Relaxed structures: P-4m2 InGaSb2(001) [zincblende (100)] on P42/mnm TiO2(100)

4 cells of InGaSb2(001) on 6 of TiO2(100), with [010] along [001]; the film is strained by +3.2% and −0.2% in the plane and −1.5% along its normal. The learned potential PET-MAD placed the film on the substrate, for up to three pairs of terminations. DFT then relaxed up to 6 Å on each side of the interface, with the rest of the substrate held and the rest of the film rigid, and the same atoms of each slab alone.

The interface (16 Ga, 16 In, 96 O, 32 Sb and 48 Ti atoms), relaxed in r2SCAN+rVV10:
208
Lattice="8.8722 0 0 0 9.175 0 0 0 56" pbc="T T F"
O 2.956 1.715 7.049
O 5.913 1.715 7.049
O 8.87 1.715 7.049
O 2.956 6.302 7.049
O 5.913 6.302 7.049
O 8.87 6.302 7.049
Ti 1.475 2.211 8.024
Ti 4.433 2.211 8.024
Ti 7.39 2.211 8.024
Ti 1.475 6.798 8.024
Ti 4.433 6.798 8.024
Ti 7.39 6.798 8.024
O 0.003 3.413 8.806
O 2.96 3.413 8.806
O 5.918 3.413 8.806
O 0.003 8 8.806
O 2.96 8 8.806
O 5.918 8 8.806
O 1.48 1.005 9.393
O 4.437 1.005 9.393
O 7.394 1.005 9.393
O 1.48 5.592 9.393
O 4.437 5.592 9.393
O 7.394 5.592 9.393
Ti 2.948 4.555 10.266
Ti 5.905 4.555 10.266
Ti 8.863 4.555 10.266
Ti 2.948 9.142 10.266
Ti 5.905 9.142 10.266
Ti 8.863 9.142 10.266
O 1.478 3.74 11.161
O 4.436 3.74 11.161
O 7.393 3.74 11.161
O 1.478 8.327 11.161
O 4.436 8.327 11.161
O 7.393 8.327 11.161
O 0.001 1.45 11.675
O 2.958 1.45 11.675
O 5.915 1.45 11.675
O 0.001 6.037 11.675
O 2.958 6.037 11.675
O 5.915 6.037 11.675
Ti 1.479 2.294 12.579
Ti 4.436 2.294 12.579
Ti 7.394 2.294 12.579
Ti 1.479 6.881 12.579
Ti 4.436 6.881 12.579
Ti 7.394 6.881 12.579
O 0 3.192 13.477
O 2.957 3.192 13.477
O 5.915 3.192 13.477
O 0 7.779 13.477
O 2.957 7.779 13.477
O 5.915 7.779 13.477
O 1.479 0.898 13.975
O 4.436 0.898 13.975
O 7.394 0.898 13.975
O 1.479 5.485 13.975
O 4.436 5.485 13.975
O 7.394 5.485 13.975
Ti 0 0 14.873
Ti 2.957 0 14.873
Ti 5.915 0 14.873
Ti 0 4.588 14.873
Ti 2.957 4.588 14.873
Ti 5.915 4.588 14.873
O 1.479 3.689 15.771
O 4.436 3.689 15.771
O 7.394 3.689 15.771
O 1.479 8.277 15.771
O 4.436 8.277 15.771
O 7.394 8.277 15.771
O 0 1.396 16.269
O 2.957 1.396 16.269
O 5.915 1.396 16.269
O 0 5.983 16.269
O 2.957 5.983 16.269
O 5.915 5.983 16.269
Ti 1.479 2.294 17.167
Ti 4.436 2.294 17.167
Ti 7.394 2.294 17.167
Ti 1.479 6.881 17.167
Ti 4.436 6.881 17.167
Ti 7.394 6.881 17.167
O 0 3.192 18.065
O 2.957 3.192 18.065
O 5.915 3.192 18.065
O 0 7.779 18.065
O 2.957 7.779 18.065
O 5.915 7.779 18.065
O 1.479 0.898 18.563
O 4.436 0.898 18.563
O 7.394 0.898 18.563
O 1.479 5.485 18.563
O 4.436 5.485 18.563
O 7.394 5.485 18.563
Ti 0 0 19.461
Ti 2.957 0 19.461
Ti 5.915 0 19.461
Ti 0 4.588 19.461
Ti 2.957 4.588 19.461
Ti 5.915 4.588 19.461
O 1.473 3.725 20.362
O 4.439 3.716 20.356
O 7.396 3.719 20.366
O 1.476 8.307 20.366
O 4.433 8.304 20.356
O 7.399 8.312 20.362
O 0.003 1.433 20.905
O 2.945 1.425 20.89
O 5.925 1.415 20.897
O 2.947 6.003 20.897
O 5.926 6.013 20.89
O 8.869 6.02 20.905
Ti 4.433 2.273 21.727
Ti 4.439 6.86 21.728
Ti 1.472 2.295 21.792
Ti 7.411 2.28 21.787
Ti 1.462 6.868 21.789
Ti 7.4 6.882 21.79
O 2.963 3.329 22.603
O 5.924 3.298 22.615
O 2.948 7.886 22.616
O 5.909 7.917 22.602
O 8.867 3.328 22.677
O 0.005 7.915 22.678
O 4.406 1.107 23.219
O 4.466 5.694 23.219
O 1.464 1.122 23.263
O 7.397 1.108 23.283
O 1.475 5.696 23.283
O 7.408 5.71 23.263
Ti 5.907 4.501 23.982
Ti 3.002 4.561 23.963
Ti 2.965 9.089 23.984
Ti 5.87 9.149 23.961
Ti 0.005 4.546 24.085
Ti 8.865 9.132 24.086
O 4.438 3.882 24.893
O 4.434 8.47 24.893
O 1.561 3.857 24.987
O 7.379 4.019 25.022
O 7.31 8.445 24.987
O 1.492 8.609 25.024
In 2.009 2.119 26.387
In 6.853 6.708 26.389
Sb 4.76 1.699 26.925
Sb 4.099 6.286 26.924
Sb 8.27 1.659 27.056
Sb 0.593 6.247 27.056
Ga 4.465 4.019 28.424
Ga 4.394 8.607 28.424
Ga 8.843 4.01 28.491
Ga 0.018 8.597 28.491
Sb 2.234 3.941 29.978
Sb 6.638 3.985 30
Sb 6.625 8.528 29.977
Sb 2.222 8.572 30.001
In 2.211 1.67 31.621
In 6.647 1.67 31.621
In 2.211 6.257 31.621
In 6.647 6.257 31.621
Sb 4.429 1.67 33.339
Sb 8.865 1.67 33.339
Sb 4.429 6.258 33.339
Sb 8.865 6.258 33.339
Ga 4.429 3.964 34.779
Ga 8.865 3.964 34.779
Ga 4.429 8.551 34.779
Ga 8.865 8.551 34.779
Sb 2.211 3.964 36.269
Sb 6.647 3.964 36.269
Sb 2.211 8.551 36.269
Sb 6.647 8.551 36.269
In 2.211 1.67 37.916
In 6.647 1.67 37.916
In 2.211 6.257 37.916
In 6.647 6.257 37.916
Sb 4.429 1.67 39.634
Sb 8.865 1.67 39.634
Sb 4.429 6.258 39.634
Sb 8.865 6.258 39.634
Ga 4.429 3.964 41.074
Ga 8.865 3.964 41.074
Ga 4.429 8.551 41.074
Ga 8.865 8.551 41.074
Sb 2.211 3.964 42.564
Sb 6.647 3.964 42.564
Sb 2.211 8.551 42.564
Sb 6.647 8.551 42.564
In 2.211 1.67 44.21
In 6.647 1.67 44.21
In 2.211 6.257 44.21
In 6.647 6.257 44.21
Sb 4.45 1.674 45.918
Sb 8.846 1.676 45.919
Sb 0.014 6.262 45.918
Sb 4.41 6.263 45.919
Ga 4.42 3.97 47.396
Ga 8.86 3.968 47.397
Ga 4.424 8.556 47.397
Ga 8.856 8.557 47.396
Sb 6.641 4.372 48.948
Sb 2.205 8.96 48.948
In 6.638 1.677 48.966
Sb 2.206 3.57 48.952
In 2.202 6.265 48.966
Sb 6.643 8.157 48.952

The strained slab of P-4m2 InGaSb2(001) [zincblende (100)] alone (16 Ga, 16 In and 32 Sb atoms), relaxed in r2SCAN+rVV10:
64
Lattice="8.8722 0 0 0 9.175 0 0 0 35.84" pbc="T T F"
In 2.207 1.702 6.733
In 6.643 6.289 6.734
Sb 4.917 1.702 6.956
Sb 8.368 1.702 6.954
Sb 0.481 6.289 6.957
Sb 3.933 6.289 6.955
Ga 4.425 3.995 8.504
Ga 8.861 3.994 8.504
Ga 4.425 8.582 8.504
Ga 8.861 8.584 8.504
Sb 2.206 3.974 10.039
Sb 6.642 4.016 10.039
Sb 2.206 8.603 10.038
Sb 6.642 8.562 10.038
In 2.205 1.701 11.68
In 6.641 1.701 11.68
In 2.205 6.289 11.68
In 6.641 6.289 11.68
Sb 4.423 1.701 13.398
Sb 8.859 1.701 13.398
Sb 4.423 6.289 13.398
Sb 8.859 6.289 13.398
Ga 4.422 3.995 14.838
Ga 8.858 3.995 14.838
Ga 4.422 8.582 14.838
Ga 8.858 8.582 14.838
Sb 2.204 3.995 16.328
Sb 6.641 3.995 16.328
Sb 2.204 8.582 16.328
Sb 6.641 8.582 16.328
In 2.205 1.701 17.975
In 6.641 1.701 17.975
In 2.205 6.289 17.975
In 6.641 6.289 17.975
Sb 4.423 1.701 19.693
Sb 8.859 1.701 19.693
Sb 4.423 6.289 19.693
Sb 8.859 6.289 19.693
Ga 4.422 3.995 21.133
Ga 8.858 3.995 21.133
Ga 4.422 8.582 21.133
Ga 8.858 8.582 21.133
Sb 2.204 3.995 22.623
Sb 6.641 3.995 22.623
Sb 2.204 8.582 22.623
Sb 6.641 8.582 22.623
In 2.205 1.701 24.27
In 6.641 1.701 24.27
In 2.205 6.289 24.27
In 6.641 6.289 24.27
Sb 4.444 1.705 25.978
Sb 8.839 1.707 25.978
Sb 0.008 6.293 25.978
Sb 4.403 6.295 25.978
Ga 4.413 4.001 27.455
Ga 8.854 4 27.456
Ga 4.418 8.587 27.456
Ga 8.849 8.588 27.455
In 6.632 1.709 29.025
Sb 2.2 3.601 29.011
Sb 6.635 4.404 29.007
In 2.196 6.296 29.025
Sb 6.636 8.188 29.011
Sb 2.198 8.991 29.007

The interface (16 Ga, 16 In, 96 O, 32 Sb and 48 Ti atoms), relaxed in r2SCAN+rVV10:
208
Lattice="8.8722 0 0 0 9.175 0 0 0 56" pbc="T T F"
O 2.956 1.715 6.915
O 5.913 1.715 6.915
O 8.87 1.715 6.915
O 2.956 6.302 6.915
O 5.913 6.302 6.915
O 8.87 6.302 6.915
Ti 1.475 2.211 7.89
Ti 4.433 2.211 7.89
Ti 7.39 2.211 7.89
Ti 1.475 6.798 7.89
Ti 4.433 6.798 7.89
Ti 7.39 6.798 7.89
O 0.003 3.413 8.672
O 2.96 3.413 8.672
O 5.918 3.413 8.672
O 0.003 8 8.672
O 2.96 8 8.672
O 5.918 8 8.672
O 1.48 1.005 9.259
O 4.437 1.005 9.259
O 7.394 1.005 9.259
O 1.48 5.592 9.259
O 4.437 5.592 9.259
O 7.394 5.592 9.259
Ti 2.948 4.555 10.132
Ti 5.905 4.555 10.132
Ti 8.863 4.555 10.132
Ti 2.948 9.142 10.132
Ti 5.905 9.142 10.132
Ti 8.863 9.142 10.132
O 1.478 3.74 11.027
O 4.436 3.74 11.027
O 7.393 3.74 11.027
O 1.478 8.327 11.027
O 4.436 8.327 11.027
O 7.393 8.327 11.027
O 0.001 1.45 11.541
O 2.958 1.45 11.541
O 5.915 1.45 11.541
O 0.001 6.037 11.541
O 2.958 6.037 11.541
O 5.915 6.037 11.541
Ti 1.479 2.294 12.446
Ti 4.436 2.294 12.446
Ti 7.394 2.294 12.446
Ti 1.479 6.881 12.446
Ti 4.436 6.881 12.446
Ti 7.394 6.881 12.446
O 0 3.192 13.343
O 2.957 3.192 13.343
O 5.915 3.192 13.343
O 0 7.779 13.343
O 2.957 7.779 13.343
O 5.915 7.779 13.343
O 1.479 0.898 13.841
O 4.436 0.898 13.841
O 7.394 0.898 13.841
O 1.479 5.485 13.841
O 4.436 5.485 13.841
O 7.394 5.485 13.841
Ti 0 0 14.739
Ti 2.957 0 14.739
Ti 5.915 0 14.739
Ti 0 4.588 14.739
Ti 2.957 4.588 14.739
Ti 5.915 4.588 14.739
O 1.479 3.689 15.637
O 4.436 3.689 15.637
O 7.394 3.689 15.637
O 1.479 8.277 15.637
O 4.436 8.277 15.637
O 7.394 8.277 15.637
O 0 1.396 16.135
O 2.957 1.396 16.135
O 5.915 1.396 16.135
O 0 5.983 16.135
O 2.957 5.983 16.135
O 5.915 5.983 16.135
Ti 1.479 2.294 17.033
Ti 4.436 2.294 17.033
Ti 7.394 2.294 17.033
Ti 1.479 6.881 17.033
Ti 4.436 6.881 17.033
Ti 7.394 6.881 17.033
O 0 3.192 17.931
O 2.957 3.192 17.931
O 5.915 3.192 17.931
O 0 7.779 17.931
O 2.957 7.779 17.931
O 5.915 7.779 17.931
O 1.479 0.898 18.429
O 4.436 0.898 18.429
O 7.394 0.898 18.429
O 1.479 5.485 18.429
O 4.436 5.485 18.429
O 7.394 5.485 18.429
Ti 0 0 19.327
Ti 2.957 0 19.327
Ti 5.915 0 19.327
Ti 0 4.588 19.327
Ti 2.957 4.588 19.327
Ti 5.915 4.588 19.327
O 1.474 3.72 20.235
O 4.434 3.717 20.221
O 7.4 3.72 20.228
O 1.472 8.308 20.228
O 4.438 8.304 20.221
O 7.397 8.307 20.235
O 0.002 1.433 20.772
O 2.941 1.416 20.764
O 5.928 1.424 20.754
O 2.944 6.012 20.754
O 5.931 6.003 20.764
O 8.87 6.02 20.772
Ti 4.433 2.274 21.59
Ti 7.403 2.294 21.643
Ti 1.471 6.882 21.643
Ti 4.44 6.862 21.59
Ti 1.464 2.285 21.67
Ti 7.41 6.873 21.669
O 2.946 3.303 22.484
O 5.91 3.321 22.464
O 8.869 3.322 22.549
O 0.002 7.909 22.549
O 2.961 7.909 22.465
O 5.926 7.89 22.484
O 4.465 1.1 23.068
O 7.427 1.11 23.126
O 1.443 5.697 23.126
O 4.405 5.688 23.068
O 1.483 1.095 23.16
O 7.388 5.683 23.16
Ti 5.856 4.556 23.813
Ti 3.014 9.143 23.815
Ti 2.952 4.517 23.859
Ti 5.918 9.104 23.858
Ti 0.006 4.552 23.955
Ti 8.864 9.14 23.954
O 4.426 3.885 24.745
O 4.446 8.472 24.745
O 7.276 3.807 24.878
O 1.481 3.987 24.871
O 1.593 8.395 24.878
O 7.389 8.574 24.87
Ga 6.963 2.321 26.147
Ga 1.901 6.908 26.148
Sb 4.382 1.794 26.647
Sb 4.481 6.382 26.648
Sb 0.517 1.698 26.777
Sb 8.345 6.285 26.776
In 4.388 4.109 28.348
In 4.471 8.697 28.349
In 0.051 4.058 28.416
In 8.808 8.645 28.415
Sb 6.633 3.982 30.096
Sb 2.225 8.569 30.096
Sb 2.237 3.991 30.15
Sb 6.622 8.579 30.15
Ga 2.211 1.693 31.547
Ga 6.647 1.693 31.547
Ga 2.211 6.28 31.547
Ga 6.647 6.28 31.547
Sb 4.429 1.693 33.038
Sb 8.865 1.693 33.038
Sb 4.429 6.28 33.038
Sb 8.865 6.28 33.038
In 4.43 3.987 34.684
In 8.866 3.987 34.684
In 4.43 8.574 34.684
In 8.866 8.574 34.684
Sb 2.212 3.987 36.402
Sb 6.648 3.987 36.402
Sb 2.212 8.574 36.402
Sb 6.648 8.574 36.402
Ga 2.211 1.693 37.842
Ga 6.647 1.693 37.842
Ga 2.211 6.28 37.842
Ga 6.647 6.28 37.842
Sb 4.429 1.693 39.332
Sb 8.865 1.693 39.332
Sb 4.429 6.28 39.332
Sb 8.865 6.28 39.332
In 4.43 3.987 40.979
In 8.866 3.987 40.979
In 4.43 8.574 40.979
In 8.866 8.574 40.979
Sb 2.212 3.987 42.697
Sb 6.648 3.987 42.697
Sb 2.212 8.574 42.697
Sb 6.648 8.574 42.697
Ga 2.211 1.693 44.137
Ga 6.647 1.693 44.137
Ga 2.211 6.28 44.137
Ga 6.647 6.28 44.137
Sb 4.431 1.698 45.613
Sb 8.867 1.696 45.614
Sb 4.431 6.283 45.614
Sb 8.867 6.286 45.613
In 4.428 3.99 47.279
In 8.863 3.992 47.277
In 4.427 8.579 47.277
In 8.864 8.578 47.279
Ga 2.205 1.691 49.047
Ga 6.641 6.279 49.047
Sb 6.646 3.771 49.073
Sb 2.208 4.202 49.068
Sb 2.21 8.359 49.073
Sb 6.644 8.79 49.068

The strained slab of P-4m2 InGaSb2(001) [zincblende (100)] alone (16 Ga, 16 In and 32 Sb atoms), relaxed in r2SCAN+rVV10:
64
Lattice="8.8722 0 0 0 9.175 0 0 0 35.84" pbc="T T F"
Sb 0.305 1.749 6.698
Sb 4.124 1.749 6.698
Ga 6.651 1.749 6.69
Ga 2.215 6.337 6.69
Sb 4.742 6.336 6.698
Sb 8.561 6.337 6.698
In 4.429 4.042 8.453
In 8.865 4.042 8.453
In 4.429 8.63 8.453
In 8.865 8.63 8.453
Sb 2.211 4.045 10.185
Sb 6.647 4.041 10.185
Sb 2.211 8.628 10.185
Sb 6.647 8.633 10.185
Ga 2.208 1.749 11.617
Ga 6.644 1.749 11.617
Ga 2.208 6.337 11.617
Ga 6.644 6.337 11.617
Sb 4.426 1.749 13.107
Sb 8.862 1.749 13.107
Sb 4.426 6.337 13.107
Sb 8.862 6.337 13.107
In 4.426 4.043 14.754
In 8.862 4.043 14.754
In 4.426 8.63 14.754
In 8.862 8.63 14.754
Sb 2.208 4.043 16.472
Sb 6.644 4.043 16.472
Sb 2.208 8.63 16.472
Sb 6.644 8.63 16.472
Ga 2.208 1.749 17.912
Ga 6.644 1.749 17.912
Ga 2.208 6.337 17.912
Ga 6.644 6.337 17.912
Sb 4.426 1.749 19.402
Sb 8.862 1.749 19.402
Sb 4.426 6.337 19.402
Sb 8.862 6.337 19.402
In 4.426 4.043 21.049
In 8.862 4.043 21.049
In 4.426 8.63 21.049
In 8.862 8.63 21.049
Sb 2.208 4.043 22.766
Sb 6.644 4.043 22.766
Sb 2.208 8.63 22.766
Sb 6.644 8.63 22.766
Ga 2.208 1.749 24.206
Ga 6.644 1.749 24.206
Ga 2.208 6.337 24.206
Ga 6.644 6.337 24.206
Sb 4.427 1.754 25.683
Sb 8.864 1.752 25.683
Sb 4.428 6.339 25.683
Sb 8.863 6.342 25.683
In 4.425 4.046 27.348
In 8.86 4.048 27.346
In 4.423 8.635 27.346
In 8.861 8.634 27.348
Ga 2.202 1.748 29.117
Sb 6.643 3.827 29.143
Sb 2.204 4.258 29.138
Ga 6.638 6.335 29.117
Sb 2.207 8.415 29.143
Sb 6.64 8.846 29.138
